Relaxed structures from a DFT study of an N vacancy near the interface of SiO2 on the polar faces of GaN

They can include metastable forms and reference structures, such as a clean host or a free molecule. Learned potentials proposed many of the starting structures, and made any amorphous part.

A periodic cell (Ga158H12N149O146Si66, charge +1), relaxed in HSE06:
531
Lattice="11.0371 11.4701 0 -11.9201 11.4701 0 0.483 -0.349 25.1699" pbc="T T T"
N -9.172 8.861 0.447
N 2.306 8.86 0.448
N -3.019 7.216 0.514
N -3.46 18.686 0.516
N -6.885 11.127 0.619
N 4.594 11.125 0.617
N -2.097 4.195 0.709
N 3.225 5.745 0.73
N 0.12 6.492 0.728
N -6.067 8.023 0.698
N 5.412 8.021 0.703
N -2.537 15.665 0.715
N 2.784 17.214 0.722
N -0.319 17.963 0.726
N -0.768 9.574 0.834
N -5.672 16.362 0.761
N 5.807 16.361 0.751
N -1.209 21.047 0.834
N -1.166 1.201 0.916
N 1.011 3.48 0.861
N -3.759 10.363 0.86
N 7.72 10.363 0.86
N -10.029 11.943 0.858
N 1.449 11.94 0.856
N -1.608 12.669 0.917
N -4.725 13.408 0.914
N 6.755 13.406 0.909
N 0.57 14.948 0.856
N -7.809 14.203 0.981
N 3.67 14.201 0.972
Ga -7.404 9.36 1.223
Ga 4.073 9.36 1.224
Ga -3.466 5.444 1.266
Ga 1.881 7.074 1.27
Ga -1.225 7.746 1.258
Ga -4.279 8.556 1.328
Ga 7.199 8.559 1.327
Ga -10.447 10.101 1.319
Ga 1.03 10.099 1.319
Ga -3.907 16.915 1.262
Ga 1.444 18.545 1.266
Ga -1.662 19.219 1.252
Ga -2.502 2.445 1.441
Ga 2.763 4.006 1.444
Ga -0.356 4.751 1.367
Ga 4.997 6.213 1.379
Ga -5.163 11.593 1.393
Ga 6.316 11.595 1.392
Ga -8.201 12.364 1.361
Ga 3.277 12.364 1.357
Ga -2.943 13.911 1.439
Ga 2.325 15.476 1.436
Ga -0.792 16.221 1.361
Ga 4.558 17.683 1.373
Ga 0.563 1.714 1.503
Ga -2.023 10.899 1.497
Ga 9.455 10.902 1.497
Ga 0.123 13.182 1.5
Ga -6.042 14.668 1.535
Ga 5.437 14.667 1.528
N -1.23 7.784 3.248
N -7.388 9.327 3.225
N 4.09 9.325 3.227
N -1.669 19.256 3.248
N -0.334 4.733 3.326
N -3.422 5.505 3.258
N -6.494 6.265 3.315
N 4.986 6.264 3.327
N 1.897 7.055 3.257
N -4.291 8.544 3.283
N 7.188 8.544 3.286
N -10.457 10.079 3.284
N 1.02 10.078 3.283
N -8.243 12.371 3.342
N 3.235 12.369 3.338
N -0.772 16.204 3.324
N -3.861 16.976 3.266
N 1.458 18.527 3.251
N 0.581 1.687 3.425
N 2.764 3.987 3.379
N -2.063 10.854 3.422
N 9.416 10.854 3.422
N -5.171 11.6 3.354
N 6.308 11.599 3.353
N 0.14 13.156 3.423
N -2.971 13.916 3.397
N 8.508 13.917 3.394
N 5.424 14.67 3.442
N 2.324 15.457 3.37
N -6.054 14.674 3.454
Ga 0.117 6.531 3.903
Ga -2.974 7.268 3.936
Ga -6.066 8.057 3.921
Ga 5.41 8.06 3.922
Ga -9.13 8.825 3.928
Ga 2.345 8.825 3.931
Ga -0.738 9.547 3.945
Ga -2.54 15.716 3.943
Ga 2.775 17.249 3.945
Ga -0.317 18.004 3.896
Ga -3.411 18.745 3.92
Ga -1.177 21.023 3.943
Ga -1.193 1.18 4.023
Ga 0.995 3.483 3.998
Ga -2.107 4.25 3.962
Ga -5.165 5.006 3.978
Ga 3.211 5.78 3.951
Ga -3.845 10.321 3.969
Ga 7.634 10.326 3.969
Ga -6.937 11.086 3.961
Ga 4.541 11.088 3.96
Ga -10.012 11.856 3.965
Ga 1.468 11.854 3.963
Ga -1.631 12.645 4.021
Ga -4.733 13.376 4.009
Ga 6.747 13.38 4.009
Ga -7.842 14.158 4.006
Ga 3.641 14.158 4.001
Ga 0.561 14.951 3.992
Ga -5.605 16.478 3.975
N 0.995 3.467 5.931
N -2.11 4.249 5.914
N 3.232 5.766 5.903
N 0.125 6.526 5.879
N -2.975 7.28 5.9
N -6.056 8.053 5.895
N 5.423 8.052 5.9
N -9.13 8.833 5.892
N 2.348 8.831 5.895
N -0.734 9.561 5.9
N -3.847 10.327 5.926
N 7.633 10.321 5.928
N -6.936 11.093 5.927
N 4.542 11.091 5.926
N -10.028 11.856 5.92
N 1.45 11.854 5.918
N -4.751 13.391 5.949
N 6.729 13.387 5.946
N 0.555 14.936 5.925
N -2.541 15.715 5.914
N 5.861 16.476 5.926
N 2.786 17.237 5.893
N -0.314 17.998 5.873
N -3.412 18.753 5.907
N -1.174 21.031 5.899
N -1.638 12.639 5.971
N 9.842 12.636 5.971
N -7.842 14.171 5.961
N 3.633 14.167 5.952
N -5.601 16.481 5.954
Ga -0.336 4.736 6.528
Ga 1.901 7.043 6.5
Ga -1.212 7.794 6.533
Ga -2.067 10.82 6.539
Ga 9.413 10.823 6.539
Ga -2.985 13.918 6.526
Ga 8.494 13.927 6.533
Ga -0.759 16.21 6.517
Ga -3.841 16.984 6.518
Ga 1.47 18.513 6.497
Ga -1.638 19.268 6.527
Ga 0.591 1.676 6.562
Ga 2.744 3.998 6.555
Ga -3.428 5.513 6.588
Ga 4.981 6.28 6.569
Ga -4.293 8.548 6.565
Ga 7.179 8.553 6.562
Ga -7.368 9.312 6.569
Ga 4.106 9.316 6.57
Ga 1.011 10.085 6.57
Ga -5.168 11.598 6.563
Ga 6.31 11.602 6.562
Ga -8.272 12.364 6.551
Ga 3.206 12.367 6.551
Ga 0.153 13.145 6.558
Ga -6.064 14.686 6.552
Ga 5.414 14.69 6.551
Ga 2.31 15.469 6.551
Ga 4.541 17.744 6.567
Ga 0.574 21.555 6.569
N 1.925 7.048 8.431
N 1.484 18.516 8.426
N 0.602 1.666 8.52
N 2.713 4.01 8.498
N -0.343 4.716 8.472
N 4.998 6.27 8.54
N -1.221 7.803 8.488
N 7.197 8.523 8.529
N -4.286 8.558 8.53
N -7.356 9.314 8.546
N 4.126 9.309 8.548
N 1.011 10.094 8.548
N -2.052 10.821 8.489
N 9.43 10.802 8.49
N -5.161 11.615 8.521
N 6.32 11.595 8.52
N -8.283 12.368 8.505
N 3.195 12.37 8.503
N 0.158 13.143 8.515
N 8.474 13.922 8.461
N -3.019 13.957 8.455
N -6.076 14.707 8.506
N 5.396 14.695 8.499
N 2.263 15.483 8.493
N -0.798 16.196 8.46
N 4.542 17.741 8.532
N -1.668 19.256 8.482
N 0.566 21.556 8.547
N -3.451 5.509 8.552
Ga 0.148 6.522 8.996
Ga 9.82 12.641 9.006
Ga -1.656 12.653 9.002
Ga -0.278 17.993 8.992
Ga -2.114 4.22 9.123
Ga 2.326 8.799 9.14
Ga -6.937 11.128 9.12
Ga 4.539 11.133 9.119
Ga -4.762 13.414 9.132
Ga 6.717 13.414 9.122
Ga -7.894 14.186 9.064
Ga 3.601 14.199 9.056
Ga -2.565 15.721 9.097
Ga 1.889 20.265 9.137
Ga 0.963 3.458 9.184
Ga 3.187 5.773 9.178
Ga -2.973 7.284 9.193
Ga -6.02 8.023 9.201
Ga 5.453 8.031 9.214
Ga -0.737 9.548 9.202
Ga -3.81 10.34 9.158
Ga 7.673 10.335 9.16
Ga -10.023 11.861 9.223
Ga 1.46 11.867 9.224
Ga 0.525 14.928 9.182
Ga 5.818 16.452 9.235
Ga 2.77 17.242 9.174
Ga -3.403 18.743 9.187
Ga -1.179 21.014 9.207
Ga -5.781 16.418 9.313
N 0.215 6.521 10.861
N 9.784 12.65 10.881
N -1.7 12.662 10.874
N -7.938 14.225 10.945
N 3.535 14.232 10.939
N -0.227 17.991 10.854
N -2.592 15.695 11.024
N -2.129 4.205 11.06
N 3.22 5.766 11.097
N 2.365 8.802 11.086
N -3.744 10.37 11.104
N 7.735 10.362 11.102
N -6.953 11.148 11.102
N 4.525 11.153 11.099
N -4.806 13.428 11.074
N 6.675 13.424 11.069
N 2.777 17.236 11.097
N -3.425 18.727 11.148
N 1.925 20.269 11.084
N 0.889 3.428 11.206
N -2.976 7.272 11.169
N -6 8.051 11.219
N 5.472 8.053 11.225
N -0.695 9.49 11.242
N 0.435 14.902 11.198
N 5.769 16.424 11.246
N -1.14 20.949 11.244
N -10.002 11.872 11.276
N 1.479 11.88 11.277
N -5.722 16.421 11.269
Ga -7.357 9.336 11.465
Ga 4.115 9.349 11.471
Ga -0.386 4.844 11.6
Ga -3.008 13.888 11.638
Ga -0.829 16.318 11.583
Ga 0.423 1.57 11.696
Ga -1.14 7.596 11.663
Ga -1.948 10.912 11.661
Ga 9.531 10.908 11.671
Ga -5.128 11.623 11.687
Ga 6.35 11.631 11.687
Ga -8.188 12.508 11.726
Ga 3.298 12.523 11.73
Ga -0.02 13.042 11.698
Ga 8.472 13.884 11.651
Ga -6.215 14.564 11.75
Ga 5.27 14.589 11.715
Ga -1.577 19.062 11.66
Ga 2.704 3.995 11.786
Ga -3.466 5.449 11.764
Ga 1.88 7.003 11.777
Ga 2.263 15.469 11.781
Ga -3.912 16.921 11.771
Ga 1.447 18.47 11.776
Ga -4.214 8.621 11.878
Ga 7.256 8.625 11.874
Ga 1.087 10.038 11.919
Ga 0.648 21.5 11.92
Ga 4.886 6.284 11.976
Ga 4.467 17.736 11.955
O -0.861 6.047 13.047
O -1.326 17.516 13.029
O -0.957 11.827 13.156
O 10.516 11.805 13.166
O -7.054 13.526 13.21
O 4.432 13.524 13.196
H 2.731 3.936 13.314
H 1.671 6.933 13.291
H 2.256 15.39 13.309
H 1.203 18.407 13.287
O -5.277 11.335 13.43
O 6.197 11.29 13.421
O -2.959 13.499 13.404
O 8.496 13.456 13.41
O -3.298 5.309 13.551
O -3.745 16.76 13.552
O 7.407 8.938 13.662
O -4.084 8.967 13.663
O -9.996 9.774 13.661
O 1.479 9.77 13.659
O 4.785 6.383 13.792
O 4.343 17.853 13.776
Si -1.881 5.579 14.24
Si -2.091 12.424 14.228
Si 9.38 12.401 14.237
Si -2.328 17.048 14.239
Si -4.406 10.384 14.385
Si 7.073 10.356 14.386
O -2.976 11.146 14.702
O 8.499 11.119 14.716
Si -6.978 13.896 14.819
Si 4.51 13.89 14.804
O -1.339 4.247 14.95
O 3.141 8.065 14.919
O -5.874 15.101 14.883
O 5.612 15.097 14.878
O 2.704 19.533 14.911
Si -9.096 9.486 14.952
Si 2.378 9.489 14.952
O -7.927 10.621 14.975
O 3.549 10.621 14.97
O -1.77 15.731 14.956
Si 3.915 6.665 15.129
Si 3.484 18.134 15.115
O 2.806 5.476 15.31
O -1.863 6.82 15.276
O -8.427 14.383 15.332
O 3.061 14.377 15.324
O 2.375 16.944 15.306
O -2.317 18.297 15.264
O -0.901 1.681 15.448
O -1.337 13.162 15.446
O 0.97 3.498 15.683
O 6.109 10.241 15.695
O -5.363 10.264 15.698
O -6.512 12.666 15.739
O 4.978 12.658 15.722
O 0.537 14.972 15.68
Si -0.597 3.202 15.928
Si 2.477 4.021 15.933
Si -1.027 14.681 15.93
Si 2.048 15.488 15.926
O -4.107 5.824 16.032
Si -6.738 11.076 15.983
Si 4.742 11.071 15.975
O -4.558 17.302 16.026
Si -5.15 15.777 16.171
Si 6.33 15.771 16.169
O 1.52 9.567 16.302
O 1.08 21.029 16.301
Si -2.963 6.928 16.444
Si -3.411 18.404 16.438
O -6.696 6.768 16.527
O 4.774 6.766 16.538
O -3.294 8.504 16.669
O 8.183 8.509 16.666
O -4.02 14.763 16.702
O 7.453 14.752 16.708
O -0.986 9.851 16.857
O -1.427 21.321 16.859
O -6.3 15.903 17.307
O 5.177 15.903 17.301
O -1.14 3.341 17.462
O 2.612 4.123 17.514
Si -2.46 9.633 17.497
Si 0.484 9.578 17.512
Si 9.018 9.636 17.496
O -7.226 10.796 17.495
O 4.255 10.799 17.489
O -1.576 14.815 17.463
O 2.179 15.585 17.508
Si 0.045 21.048 17.512
O -3.369 10.957 17.684
O 8.109 10.959 17.686
Si 4.826 17.395 17.849
Si 5.265 5.923 17.858
O -2.366 6.449 17.866
O -2.811 17.92 17.857
Si -2.665 3.191 18.048
Si -3.103 14.664 18.044
O 0.529 8.153 18.3
O 0.086 19.625 18.305
O -10.58 10.783 18.53
O 0.894 10.781 18.534
O -4.878 6.417 18.68
O 6.6 6.417 18.683
O -3.348 13.279 18.813
O 8.132 13.277 18.823
Si 2.744 4.857 18.926
O 4.061 5.808 18.921
Si 2.307 16.327 18.917
O 3.619 17.283 18.909
O -2.097 9.192 19.017
O 9.377 9.188 19.015
Si -7.033 11.277 19.029
Si 4.445 11.277 19.024
Si -3.905 11.776 18.992
Si 7.572 11.776 18.995
O -3.127 4.348 19.092
Si -3.348 5.955 19.06
O -3.565 15.82 19.09
Si -3.787 17.427 19.057
O 1.458 5.791 19.222
O -5.492 11.727 19.158
O 5.985 11.729 19.157
O 1.017 17.258 19.21
O -7.919 12.611 19.288
O 3.556 12.609 19.283
Si 0.988 7.291 19.598
Si 0.55 18.757 19.596
O 2.907 3.637 19.949
O 2.473 15.111 19.945
O -7.447 10.031 20.007
O 4.033 10.03 20.002
Si -10.724 11.317 20.059
Si 0.756 11.321 20.061
O 2.263 8.039 20.245
O 1.828 19.5 20.242
O 1.653 1.383 20.281
O -3.315 11.083 20.337
O 8.158 11.076 20.34
O 1.208 12.86 20.274
Si -8.789 13.553 20.286
Si 2.689 13.555 20.281
Si -2.042 10.099 20.364
Si 9.435 10.096 20.362
O -3.318 18.082 20.446
O -2.882 6.611 20.451
O -0.774 11.085 20.501
O 10.701 11.087 20.49
O -0.254 7.137 20.648
O -0.69 18.599 20.65
Si -8.606 9.36 20.936
Si 2.875 9.365 20.937
O -9.794 10.447 21.045
O 1.695 10.461 21.048
Si -1.718 7.36 21.291
Si -2.153 18.828 21.29
O -2.013 8.943 21.477
O -2.445 20.411 21.475
O -7.962 13.657 21.668
O 3.514 13.652 21.665
O 4.914 11.516 22.349
O -6.566 11.519 22.353
O -8.233 8.922 22.463
O 3.248 8.924 22.463
O -1.83 6.758 22.818
Si -7.09 12.955 22.811
Si 4.388 12.952 22.807
O -2.272 18.225 22.816
O -5.751 8.966 23.427
O 5.73 8.964 23.431
O 4.935 4.499 23.512
O 1.139 7.647 23.527
O 4.494 15.97 23.502
O 0.693 19.122 23.529
O -1.688 2.24 23.628
O -3.11 4.421 23.649
O -0.417 4.605 23.555
O 2.338 5.042 23.579
O -5.883 13.724 23.582
O -2.13 13.71 23.633
O 5.592 13.723 23.577
O -0.857 16.076 23.56
O 1.897 16.517 23.57
O -4.505 6.571 23.664
O 6.974 6.57 23.668
O -3.551 15.894 23.659
O 1.124 1.184 23.752
O 4.274 6.924 23.824
O -3.163 8.64 23.846
O 8.32 8.639 23.845
Si 2.306 8.699 23.782
Ga -5.873 10.706 23.79
O -1.57 10.654 23.849
Ga 5.606 10.706 23.788
O -4.13 11.229 23.833
O 7.35 11.226 23.83
O 0.681 12.652 23.75
O 3.833 18.395 23.819
Si 1.864 20.171 23.783
Ga 0.775 5.899 23.934
Si -2.951 7.055 23.943
O -9.809 10.204 23.883
O 1.665 10.199 23.883
O 9.911 10.654 23.851
Ga 0.336 17.372 23.931
Si -3.392 18.524 23.942
O -8.219 12.518 23.96
O 3.259 12.51 23.955
Ga -5.312 15.481 23.97
Ga 6.166 15.481 23.965
Ga -0.622 0.897 24.108
Si -1.682 3.777 24.054
Si 3.785 5.392 24.102
Si -5.74 7.565 24.098
Si 5.738 7.563 24.102
Ga -1.064 12.365 24.107
Si -2.122 15.247 24.058
Si 3.345 16.863 24.094
Si -3.034 10.171 24.262
Si 8.446 10.171 24.26
Si 1.879 11.748 24.266
Si -9.599 11.752 24.269
H 1.505 3.076 25.009
H -0.341 9.347 24.989
H 1.063 14.542 25.005
H -0.783 20.822 24.99
H -4.274 13.024 25.06
H 7.21 13.022 25.054
H -7.245 13.869 25.136
H 4.236 13.866 25.128
